Relaxed crystal structures

TiNi4Te (F-43m), relaxed in r2SCAN:
{"group": "F-43m", "cell": {"a": 6.789}, "sites": [["Ti", "4a", 0, 0, 0], ["Te", "4c", 0.25, 0.25, 0.25], ["Ni", "16e", 0.626, 0.626, 0.626]]}

YScNi4 (F-43m), relaxed in r2SCAN:
{"group": "F-43m", "cell": {"a": 6.989}, "sites": [["Y", "4a", 0, 0, 0], ["Sc", "4c", 0.25, 0.25, 0.25], ["Ni", "16e", 0.6243, 0.6243, 0.6243]]}

MgZrNi4 (F-43m), relaxed in r2SCAN:
{"group": "F-43m", "cell": {"a": 6.803}, "sites": [["Zr", "4a", 0, 0, 0], ["Mg", "4c", 0.25, 0.25, 0.25], ["Ni", "16e", 0.6242, 0.6242, 0.6242]]}

CaYNi4 (F-43m), relaxed in r2SCAN:
{"group": "F-43m", "cell": {"a": 7.113}, "sites": [["Ca", "4a", 0, 0, 0], ["Y", "4c", 0.25, 0.25, 0.25], ["Ni", "16e", 0.625, 0.625, 0.625]]}

ScNi4Zn (F-43m), relaxed in r2SCAN:
{"group": "F-43m", "cell": {"a": 6.689}, "sites": [["Sc", "4a", 0, 0, 0], ["Zn", "4c", 0.25, 0.25, 0.25], ["Ni", "16e", 0.6241, 0.6241, 0.6241]]}

LiTaNi4 (F-43m), no spin, relaxed in r2SCAN:
{"group": "F-43m", "cell": {"a": 6.591}, "sites": [["Ta", "4a", 0, 0, 0], ["Li", "4c", 0.25, 0.25, 0.25], ["Ni", "16e", 0.6245, 0.6245, 0.6245]]}

CaZrNi4 (F-43m), relaxed in r2SCAN:
{"group": "F-43m", "cell": {"a": 6.982}, "sites": [["Zr", "4a", 0, 0, 0], ["Ca", "4c", 0.25, 0.25, 0.25], ["Ni", "16e", 0.6251, 0.6251, 0.6251]]}

MgTiNi4 (F-43m), relaxed in r2SCAN:
{"group": "F-43m", "cell": {"a": 6.671}, "sites": [["Ti", "4a", 0, 0, 0], ["Mg", "4c", 0.25, 0.25, 0.25], ["Ni", "16e", 0.6247, 0.6247, 0.6247]]}

ScNi4In (F-43m), relaxed in r2SCAN:
{"group": "F-43m", "cell": {"a": 6.834}, "sites": [["Sc", "4a", 0, 0, 0], ["In", "4c", 0.25, 0.25, 0.25], ["Ni", "16e", 0.6246, 0.6246, 0.6246]]}

CaNi4In (F-43m), no spin, relaxed in r2SCAN:
{"group": "F-43m", "cell": {"a": 6.975}, "sites": [["Ca", "4a", 0, 0, 0], ["In", "4c", 0.25, 0.25, 0.25], ["Ni", "16e", 0.6239, 0.6239, 0.6239]]}

LaScNi4 (F-43m), relaxed in r2SCAN:
{"group": "F-43m", "cell": {"a": 7.091}, "sites": [["La", "4a", 0, 0, 0], ["Sc", "4c", 0.25, 0.25, 0.25], ["Ni", "16e", 0.6236, 0.6236, 0.6236]]}

LaScNi4 (F-43m), relaxed in PBEsol:
{"group": "F-43m", "cell": {"a": 7.036}, "sites": [["La", "4a", 0, 0, 0], ["Sc", "4c", 0.25, 0.25, 0.25], ["Ni", "16e", 0.6239, 0.6239, 0.6239]]}

LaMgNi4 (F-43m), relaxed in r2SCAN:
{"group": "F-43m", "cell": {"a": 7.08}, "sites": [["La", "4a", 0, 0, 0], ["Mg", "4c", 0.25, 0.25, 0.25], ["Ni", "16e", 0.6231, 0.6231, 0.6231]]}
